Relaxed structures from a DFT study of BHOC(CH3)(CHC(CH3)(O)) adsorbed on Ni(111)

They can include metastable forms and reference structures, such as a clean host or a free molecule. Learned potentials proposed many of the starting structures, and made any amorphous part.

A slab (BC5H8Ni64O2, net moment 37.8 μB), relaxed in rev-vdW-DF2 with the first 32 atoms held:
80
Lattice="9.8909 0 0 -4.9455 8.5658 0 0 0 22.5" pbc="T T F"
Ni 0 0 6
Ni 2.473 0 6
Ni 4.946 0 6
Ni 7.418 0 6
Ni -1.236 2.141 6
Ni 1.236 2.141 6
Ni 3.709 2.141 6
Ni 6.182 2.141 6
Ni -2.473 4.283 6
Ni 0 4.283 6
Ni 2.473 4.283 6
Ni 4.946 4.283 6
Ni -3.709 6.424 6
Ni -1.236 6.424 6
Ni 1.236 6.424 6
Ni 3.709 6.424 6
Ni 0 1.428 8.019
Ni 2.473 1.428 8.019
Ni 4.946 1.428 8.019
Ni 7.418 1.428 8.019
Ni -1.236 3.569 8.019
Ni 1.236 3.569 8.019
Ni 3.709 3.569 8.019
Ni 6.182 3.569 8.019
Ni -2.473 5.71 8.019
Ni 0 5.71 8.019
Ni 2.473 5.71 8.019
Ni 4.946 5.71 8.019
Ni -3.709 7.852 8.019
Ni -1.236 7.852 8.019
Ni 1.236 7.852 8.019
Ni 3.709 7.852 8.019
Ni 1.249 0.716 10.002
Ni 6.179 0.717 10.017
Ni 8.641 0.706 10.04
Ni 2.475 2.86 10.024
Ni 4.947 2.864 10.015
Ni -1.226 4.993 10.018
Ni 1.241 4.999 10.029
Ni 6.19 4.992 10.023
Ni -2.471 7.139 10.018
Ni 0.024 7.134 10.048
Ni 4.925 7.116 10.043
Ni 3.736 0.702 10.057
Ni -0.006 2.837 10.052
Ni 7.442 2.843 10.052
Ni 3.708 5.018 10.052
Ni 2.481 7.133 10.053
Ni 7.396 0.059 12.043
Ni 1.277 2.136 12.022
Ni 3.711 2.16 12.018
Ni 6.157 2.214 11.99
Ni -2.462 4.3 12.025
Ni 0.003 4.277 12.009
Ni 2.486 4.258 12.016
Ni 4.957 4.301 12.015
Ni -3.689 6.422 12.012
Ni -1.251 6.413 11.997
Ni -4.889 8.561 11.974
Ni -2.462 8.563 12.016
Ni 4.932 0.026 12.101
Ni 1.243 6.363 12.112
Ni -1.21 2.161 12.188
Ni 3.737 6.458 12.27
B 8.786 0.641 13.455
O 1.186 8.334 13.655
H 8.691 1.923 13.812
C 2.505 6.337 14.047
C 1.219 7.026 13.998
C 3.807 6.948 14.225
H 2.439 5.309 14.424
O 3.859 8.334 14.523
H -0.86 6.926 14.557
H 4.807 5.134 14.846
H 5.853 6.582 14.788
C 0.116 6.561 14.914
H 0.086 5.465 14.982
C 4.845 6.216 15.033
H 0.292 6.977 15.923
H 4.665 6.407 16.108

A slab (BC5H8Ni64O2, net moment 37.7 μB), relaxed in rev-vdW-DF2 with the first 32 atoms held:
80
Lattice="9.8909 0 0 -4.9455 8.5658 0 0 0 22.5" pbc="T T F"
Ni 0 0 6
Ni 2.473 0 6
Ni 4.946 0 6
Ni 7.418 0 6
Ni -1.236 2.141 6
Ni 1.236 2.141 6
Ni 3.709 2.141 6
Ni 6.182 2.141 6
Ni -2.473 4.283 6
Ni 0 4.283 6
Ni 2.473 4.283 6
Ni 4.946 4.283 6
Ni -3.709 6.424 6
Ni -1.236 6.424 6
Ni 1.236 6.424 6
Ni 3.709 6.424 6
Ni 0 1.428 8.019
Ni 2.473 1.428 8.019
Ni 4.946 1.428 8.019
Ni 7.418 1.428 8.019
Ni -1.236 3.569 8.019
Ni 1.236 3.569 8.019
Ni 3.709 3.569 8.019
Ni 6.182 3.569 8.019
Ni -2.473 5.71 8.019
Ni 0 5.71 8.019
Ni 2.473 5.71 8.019
Ni 4.946 5.71 8.019
Ni -3.709 7.852 8.019
Ni -1.236 7.852 8.019
Ni 1.236 7.852 8.019
Ni 3.709 7.852 8.019
Ni 1.239 0.699 10.014
Ni 3.725 0.725 10.033
Ni 6.2 0.713 10.025
Ni 2.491 2.846 10.025
Ni 7.415 2.847 10.021
Ni -0.007 2.853 9.996
Ni -1.235 4.993 10.013
Ni 1.243 4.994 10.017
Ni 3.721 5.001 10.036
Ni -2.475 7.116 10.009
Ni 0.011 7.146 10.013
Ni 8.686 0.697 10.052
Ni 4.935 2.866 10.105
Ni 6.179 5.001 10.061
Ni 2.509 7.127 10.06
Ni 4.965 7.134 10.077
Ni 7.441 0.007 12.026
Ni -1.22 2.132 12.012
Ni 1.224 2.149 11.972
Ni 6.208 2.133 12.03
Ni -2.427 4.249 12
Ni 0.003 4.271 12.01
Ni 2.426 4.282 11.989
Ni -1.179 6.415 11.993
Ni 1.235 6.424 12.016
Ni -2.416 8.555 11.974
Ni 0.053 8.553 12.021
Ni 4.927 4.286 12.1
Ni 3.686 6.431 12.111
Ni 0.054 0.009 12.207
Ni 3.706 2.131 12.206
Ni -3.587 6.43 12.154
B 2.352 1.363 13.458
O 4.427 5.539 13.72
H 3.422 2.065 13.831
C 5.681 5.85 14.085
C -3.667 7.177 14.07
C -4.372 8.476 14.121
O 1.546 0.925 14.486
H -2.652 7.229 14.482
H 6.146 3.793 14.573
H 3.588 7.81 14.826
H 8.771 1.016 14.885
C 6.378 4.807 14.927
H -2.423 4.951 14.93
C 9.26 0.042 15.026
H 6.012 4.901 15.965
H 4.651 8.534 16.078

A slab (BC5H8Ni64O2, net moment 37.8 μB), relaxed in rev-vdW-DF2 with the first 32 atoms held:
80
Lattice="9.8909 0 0 -4.9455 8.5658 0 0 0 22.5" pbc="T T F"
Ni 0 0 6
Ni 2.473 0 6
Ni 4.946 0 6
Ni 7.418 0 6
Ni -1.236 2.141 6
Ni 1.236 2.141 6
Ni 3.709 2.141 6
Ni 6.182 2.141 6
Ni -2.473 4.283 6
Ni 0 4.283 6
Ni 2.473 4.283 6
Ni 4.946 4.283 6
Ni -3.709 6.424 6
Ni -1.236 6.424 6
Ni 1.236 6.424 6
Ni 3.709 6.424 6
Ni 0 1.428 8.019
Ni 2.473 1.428 8.019
Ni 4.946 1.428 8.019
Ni 7.418 1.428 8.019
Ni -1.236 3.569 8.019
Ni 1.236 3.569 8.019
Ni 3.709 3.569 8.019
Ni 6.182 3.569 8.019
Ni -2.473 5.71 8.019
Ni 0 5.71 8.019
Ni 2.473 5.71 8.019
Ni 4.946 5.71 8.019
Ni -3.709 7.852 8.019
Ni -1.236 7.852 8.019
Ni 1.236 7.852 8.019
Ni 3.709 7.852 8.019
Ni 3.701 0.719 10.042
Ni 6.189 0.709 10.011
Ni 8.653 0.706 10.048
Ni 0.025 2.838 10.047
Ni 4.925 2.841 10.031
Ni 7.434 2.854 10.001
Ni -1.229 4.994 10.02
Ni 1.251 4.987 10.024
Ni 3.711 4.991 10.022
Ni 6.187 4.989 10.02
Ni 0.011 7.124 10.003
Ni 4.956 7.138 10.024
Ni 1.256 0.71 10.061
Ni 2.478 2.828 10.082
Ni -2.463 7.16 10.055
Ni 2.48 7.153 10.058
Ni -1.239 2.173 12.002
Ni 6.205 2.185 11.978
Ni -2.466 4.291 12.017
Ni 0.001 4.299 12.014
Ni 2.496 4.283 12.021
Ni 4.954 4.284 12.014
Ni -1.224 6.4 12.013
Ni 1.244 6.387 12.02
Ni 3.726 6.401 12.022
Ni 6.191 6.4 12.011
Ni 0.01 8.517 11.971
Ni 4.943 8.531 11.999
Ni 1.222 2.165 12.132
Ni 3.786 2.115 12.216
Ni -2.441 8.551 12.201
Ni 2.481 8.56 12.166
B 6.121 0.76 13.425
H 7.276 0.164 13.777
O 1.043 1.622 13.965
C 3.161 0.479 14.103
C 4.044 1.663 14.149
C 1.728 0.536 14.229
O 5.383 1.232 14.482
H -1.316 8.131 14.488
H 4.929 7.91 14.682
H 2.666 3.182 14.836
H 4.392 3.667 14.86
C 3.689 2.839 15.028
H -3.403 7.073 14.988
C -3.926 8.038 15.031
H 3.773 2.525 16.086
H -3.963 8.373 16.083

A slab (BC5H8Ni64O2, net moment 37.6 μB), relaxed in rev-vdW-DF2 with the first 32 atoms held:
80
Lattice="9.8909 0 0 -4.9455 8.5658 0 0 0 22.5" pbc="T T F"
Ni 0 0 6
Ni 2.473 0 6
Ni 4.946 0 6
Ni 7.418 0 6
Ni -1.236 2.141 6
Ni 1.236 2.141 6
Ni 3.709 2.141 6
Ni 6.182 2.141 6
Ni -2.473 4.283 6
Ni 0 4.283 6
Ni 2.473 4.283 6
Ni 4.946 4.283 6
Ni -3.709 6.424 6
Ni -1.236 6.424 6
Ni 1.236 6.424 6
Ni 3.709 6.424 6
Ni 0 1.428 8.019
Ni 2.473 1.428 8.019
Ni 4.946 1.428 8.019
Ni 7.418 1.428 8.019
Ni -1.236 3.569 8.019
Ni 1.236 3.569 8.019
Ni 3.709 3.569 8.019
Ni 6.182 3.569 8.019
Ni -2.473 5.71 8.019
Ni 0 5.71 8.019
Ni 2.473 5.71 8.019
Ni 4.946 5.71 8.019
Ni -3.709 7.852 8.019
Ni -1.236 7.852 8.019
Ni 1.236 7.852 8.019
Ni 3.709 7.852 8.019
Ni 1.246 0.731 10.039
Ni 3.72 0.692 9.986
Ni 0.001 2.85 10.046
Ni 2.467 2.869 10.011
Ni 4.964 2.854 10.008
Ni -1.222 4.977 10.038
Ni 1.252 4.985 10.039
Ni 3.694 4.981 10.044
Ni 6.199 4.981 10.011
Ni -2.469 7.125 10.019
Ni 0.01 7.13 10.022
Ni 2.482 7.144 10.021
Ni 4.951 7.136 10.028
Ni 6.186 0.734 10.064
Ni 8.663 0.729 10.052
Ni 7.43 2.826 10.129
Ni 3.701 2.082 11.92
Ni -2.463 4.312 12.036
Ni 0 4.323 12.024
Ni 4.957 4.31 12.012
Ni -3.701 6.412 12.019
Ni -1.23 6.424 12.024
Ni 1.251 6.441 12.004
Ni 3.714 6.426 12.013
Ni -2.451 8.524 11.995
Ni -0.003 8.531 12.019
Ni 4.955 8.523 12.018
Ni 2.467 8.557 12.02
Ni 1.292 2.116 12.087
Ni -1.21 2.131 12.194
Ni 6.14 2.154 12.23
Ni 2.512 4.273 12.197
B 4.688 2.919 13.447
H 5.801 2.303 13.849
O -0.424 1.828 13.937
C 1.379 3.406 13.87
H 0.549 4.132 14.026
C 0.882 2.025 14.066
C 2.678 4.006 14.164
O 3.795 3.183 14.483
H 1.273 0.02 14.719
H 3.652 5.812 14.827
H 1.868 5.92 14.776
H 2.687 1.119 14.873
C 1.598 1.044 14.958
C 2.717 5.259 15.001
H 1.312 1.257 16.004
H 2.679 4.976 16.069

A slab (BC5H8Ni64O2, net moment 37.6 μB), relaxed in rev-vdW-DF2 with the first 32 atoms held:
80
Lattice="9.8909 0 0 -4.9455 8.5658 0 0 0 22.5" pbc="T T F"
Ni 0 0 6
Ni 2.473 0 6
Ni 4.946 0 6
Ni 7.418 0 6
Ni -1.236 2.141 6
Ni 1.236 2.141 6
Ni 3.709 2.141 6
Ni 6.182 2.141 6
Ni -2.473 4.283 6
Ni 0 4.283 6
Ni 2.473 4.283 6
Ni 4.946 4.283 6
Ni -3.709 6.424 6
Ni -1.236 6.424 6
Ni 1.236 6.424 6
Ni 3.709 6.424 6
Ni 0 1.428 8.019
Ni 2.473 1.428 8.019
Ni 4.946 1.428 8.019
Ni 7.418 1.428 8.019
Ni -1.236 3.569 8.019
Ni 1.236 3.569 8.019
Ni 3.709 3.569 8.019
Ni 6.182 3.569 8.019
Ni -2.473 5.71 8.019
Ni 0 5.71 8.019
Ni 2.473 5.71 8.019
Ni 4.946 5.71 8.019
Ni -3.709 7.852 8.019
Ni -1.236 7.852 8.019
Ni 1.236 7.852 8.019
Ni 3.709 7.852 8.019
Ni 1.254 0.691 10.006
Ni 3.696 0.688 10.047
Ni 6.186 0.707 10.02
Ni 8.671 0.708 10.027
Ni -0.008 2.864 9.99
Ni 2.49 2.858 10.008
Ni 4.95 2.862 10.012
Ni 7.413 2.858 10.018
Ni -1.231 4.999 10.018
Ni 6.179 5.018 10.047
Ni 0.021 7.127 10.023
Ni 4.951 7.132 10.046
Ni 1.264 4.979 10.066
Ni 3.701 5.001 10.108
Ni -2.471 7.14 10.052
Ni 2.503 7.122 10.066
Ni 1.2 2.147 11.919
Ni 7.413 0.012 12.016
Ni -0.013 0.06 12.014
Ni 3.747 2.11 12.009
Ni 6.19 2.13 12.02
Ni 8.637 2.163 12.005
Ni 4.99 4.242 12.021
Ni -2.456 4.276 12.014
Ni -0.021 4.279 12.019
Ni -1.198 6.406 12.004
Ni 1.25 6.41 12.03
Ni 0.031 8.547 12.012
Ni -3.664 6.417 12.133
Ni 2.5 0.005 12.205
Ni 2.47 4.218 12.221
Ni 3.737 6.421 12.183
B 2.419 2.586 13.456
H 2.436 3.855 13.849
C -3.781 8.143 13.837
H 0.261 0.25 13.884
O 4.409 6.48 13.969
C 5.706 6.733 14.095
C 2.39 0.291 14.171
O 2.226 1.677 14.489
H -1.142 7.291 14.695
H -2.392 5.72 14.84
H 4.398 0.39 14.885
H 5.97 4.816 14.986
C -1.427 8.305 14.998
C 6.429 5.812 15.051
H 6.304 6.187 16.083
H -1.715 8.301 16.065
